Relaxed crystal structures

K2MgNbTe4 (I-42m), relaxed in r2SCAN:
{"group": "I-42m", "cell": {"a": 8.732, "c": 7.269}, "sites": [["Nb", "2a", 0, 0, 0], ["Mg", "2b", 0, 0, 0.5], ["K", "4c", 0, 0.5, 0], ["Te", "8i", 0.1687, 0.1687, 0.2341]]}

Cs2MgNbTe4 (I-42m), relaxed in r2SCAN:
{"group": "I-42m", "cell": {"a": 9.288, "c": 7.401}, "sites": [["Nb", "2a", 0, 0, 0], ["Mg", "2b", 0, 0, 0.5], ["Cs", "4c", 0, 0.5, 0], ["Te", "8i", 0.1572, 0.1572, 0.2326]]}

Cs2NbCrAs4 (Ccce), relaxed in r2SCAN:
{"group": "Ccce", "origin": 2, "cell": {"a": 6.473, "b": 10.621, "c": 15.221}, "sites": [["Cs", "8h", 0.25, 0, 0.0807], ["Nb", "4a", 0, 0.25, 0.25], ["Cr", "4b", 0, 0.25, 0.75], ["As", "16i", 0.247, 0.1226, 0.8351]]}

Cs2NbCrAs4 (Fddd), no spin, relaxed in r2SCAN:
{"group": "Fddd", "origin": 2, "cell": {"a": 6.21, "b": 13.678, "c": 26.716}, "sites": [["Nb", "8a", 0.125, 0.125, 0.125], ["Cr", "8b", 0.125, 0.125, 0.625], ["Cs", "16g", 0.125, 0.125, 0.9511], ["As", "32h", 0.3969, 0.2124, 0.1754]]}

NbCrMnAl5 (I4mm), relaxed in r2SCAN:
{"group": "I4mm", "cell": {"a": 3.917, "c": 15.35}, "sites": [["Nb", "2a", 0, 0, 0], ["Al", "2a", 0, 0, 0.503], ["Mn", "2a", 0, 0, 0.2469], ["Cr", "2a", 0, 0, 0.7575], ["Al", "4b", 0, 0.5, 0.139], ["Al", "4b", 0, 0.5, 0.8642]]}

NbVFeAl5 (I4mm), relaxed in r2SCAN:
{"group": "I4mm", "cell": {"a": 3.859, "c": 15.771}, "sites": [["Nb", "2a", 0, 0, 0], ["Al", "2a", 0, 0, 0.5104], ["Fe", "2a", 0, 0, 0.2558], ["V", "2a", 0, 0, 0.7601], ["Al", "4b", 0, 0.5, 0.1407], ["Al", "4b", 0, 0.5, 0.8711]]}

Sc5Nb3Fe6Be9Al (R3m), relaxed in r2SCAN:
{"group": "R3m", "cell": {"a": 9.652, "c": 11.876}, "sites": [["Al", "3a", 0, 0, 0.0025], ["Be", "9b", 0.1629, 0.8371, 0.3308], ["Be", "9b", 0.0849, 0.9151, 0.1735], ["Be", "9b", 0.9156, 0.0844, 0.838], ["Fe", "18c", 0.0002, 0.2515, 0.499], ["Sc", "3a", 0, 0, 0.3743], ["Sc", "3a", 0, 0, 0.621], ["Sc", "9b", 0.1641, 0.8359, 0.7105], ["Nb", "9b", 0.8343, 0.1657, 0.2924]]}

Sc5Nb3Fe6Be9Al (R3m), relaxed in PBEsol:
{"group": "R3m", "cell": {"a": 9.414, "c": 11.592}, "sites": [["Al", "3a", 0, 0, 0.0045], ["Be", "9b", 0.1637, 0.8363, 0.3284], ["Be", "9b", 0.0858, 0.9142, 0.1732], ["Be", "9b", 0.9167, 0.0833, 0.8382], ["Fe", "18c", 0.0043, 0.2546, 0.4994], ["Sc", "3a", 0, 0, 0.3742], ["Sc", "3a", 0, 0, 0.6146], ["Sc", "9b", 0.1638, 0.8362, 0.7106], ["Nb", "9b", 0.8352, 0.1648, 0.2943]]}

TiNb3Fe4Al16 (P4/mmm), relaxed in r2SCAN:
{"group": "P4/mmm", "cell": {"a": 3.837, "c": 23.973}, "sites": [["Ti", "1a", 0, 0, 0], ["Al", "1c", 0.5, 0.5, 0], ["Al", "4i", 0, 0.5, 0.0865], ["Fe", "2g", 0, 0, 0.1587], ["Fe", "2h", 0.5, 0.5, 0.1608], ["Al", "4i", 0, 0.5, 0.2328], ["Nb", "2h", 0.5, 0.5, 0.321], ["Al", "2g", 0, 0, 0.3212], ["Al", "4i", 0, 0.5, 0.4108], ["Nb", "1b", 0, 0, 0.5], ["Al", "1d", 0.5, 0.5, 0.5]]}

TiNb3Fe4Al16 (P4/mmm), relaxed in PBEsol:
{"group": "P4/mmm", "cell": {"a": 3.874, "c": 22.975}, "sites": [["Ti", "1a", 0, 0, 0], ["Al", "1c", 0.5, 0.5, 0], ["Al", "4i", 0, 0.5, 0.0916], ["Fe", "2g", 0, 0, 0.1535], ["Fe", "2h", 0.5, 0.5, 0.1614], ["Al", "4i", 0, 0.5, 0.2223], ["Nb", "2h", 0.5, 0.5, 0.3138], ["Al", "2g", 0, 0, 0.3155], ["Al", "4i", 0, 0.5, 0.4072], ["Nb", "1b", 0, 0, 0.5], ["Al", "1d", 0.5, 0.5, 0.5]]}

Nb4Fe4BeAl15 (P-4m2), relaxed in r2SCAN:
{"group": "P-4m2", "cell": {"a": 3.812, "c": 23.992}, "sites": [["Be", "1a", 0, 0, 0], ["Al", "1b", 0.5, 0.5, 0], ["Fe", "2g", 0, 0.5, 0.0681], ["Fe", "2g", 0, 0.5, 0.9313], ["Al", "2e", 0, 0, 0.1421], ["Al", "2f", 0.5, 0.5, 0.1421], ["Nb", "2g", 0, 0.5, 0.2312], ["Al", "2g", 0, 0.5, 0.7691], ["Al", "2e", 0, 0, 0.321], ["Al", "2f", 0.5, 0.5, 0.321], ["Nb", "2g", 0, 0.5, 0.5896], ["Al", "2g", 0, 0.5, 0.4106], ["Al", "1c", 0.5, 0.5, 0.5], ["Al", "1d", 0, 0, 0.5]]}

HfNb3Fe4Al16 (P4/mmm), relaxed in r2SCAN:
{"group": "P4/mmm", "cell": {"a": 3.859, "c": 24.027}, "sites": [["Hf", "1a", 0, 0, 0], ["Al", "1c", 0.5, 0.5, 0], ["Al", "4i", 0, 0.5, 0.0898], ["Fe", "2g", 0, 0, 0.1607], ["Fe", "2h", 0.5, 0.5, 0.1632], ["Al", "4i", 0, 0.5, 0.2341], ["Nb", "2h", 0.5, 0.5, 0.3217], ["Al", "2g", 0, 0, 0.3222], ["Al", "4i", 0, 0.5, 0.4112], ["Nb", "1b", 0, 0, 0.5], ["Al", "1d", 0.5, 0.5, 0.5]]}

MgNb3Fe2Co2Al16 (P4/mmm), relaxed in r2SCAN:
{"group": "P4/mmm", "cell": {"a": 3.913, "c": 23.004}, "sites": [["Mg", "1a", 0, 0, 0], ["Al", "1c", 0.5, 0.5, 0], ["Al", "4i", 0, 0.5, 0.0979], ["Co", "2g", 0, 0, 0.157], ["Fe", "2h", 0.5, 0.5, 0.1641], ["Al", "4i", 0, 0.5, 0.2236], ["Nb", "2h", 0.5, 0.5, 0.3143], ["Al", "2g", 0, 0, 0.3171], ["Al", "4i", 0, 0.5, 0.4075], ["Nb", "1b", 0, 0, 0.5], ["Al", "1d", 0.5, 0.5, 0.5]]}

HfNb3Fe3RuAl16 (P4mm), relaxed in r2SCAN:
{"group": "P4mm", "cell": {"a": 5.518, "c": 11.827}, "sites": [["Ru", "1a", 0, 0, 0.0127], ["Fe", "1b", 0.5, 0.5, 0.003], ["Fe", "2c", 0.5, 0, 0.9948], ["Al", "4d", 0.2524, 0.2524, 0.1425], ["Hf", "1a", 0, 0, 0.3193], ["Nb", "1b", 0.5, 0.5, 0.3215], ["Al", "2c", 0.5, 0, 0.3224], ["Al", "4d", 0.2511, 0.2511, 0.5032], ["Nb", "2c", 0.5, 0, 0.6859], ["Al", "1a", 0, 0, 0.6796], ["Al", "1b", 0.5, 0.5, 0.6819], ["Al", "4d", 0.2462, 0.2462, 0.8613]]}

ScNb3Fe3CoAl16 (P4mm), relaxed in r2SCAN:
{"group": "P4mm", "cell": {"a": 5.499, "c": 11.772}, "sites": [["Co", "1a", 0, 0, 0.009], ["Fe", "1b", 0.5, 0.5, 0.0049], ["Fe", "2c", 0.5, 0, 0.9941], ["Al", "4d", 0.2497, 0.2497, 0.1387], ["Sc", "1a", 0, 0, 0.3178], ["Nb", "1b", 0.5, 0.5, 0.3195], ["Al", "2c", 0.5, 0, 0.3196], ["Al", "4d", 0.2517, 0.2517, 0.5036], ["Nb", "2c", 0.5, 0, 0.6883], ["Al", "1a", 0, 0, 0.6793], ["Al", "1b", 0.5, 0.5, 0.6825], ["Al", "4d", 0.2471, 0.2471, 0.8634]]}
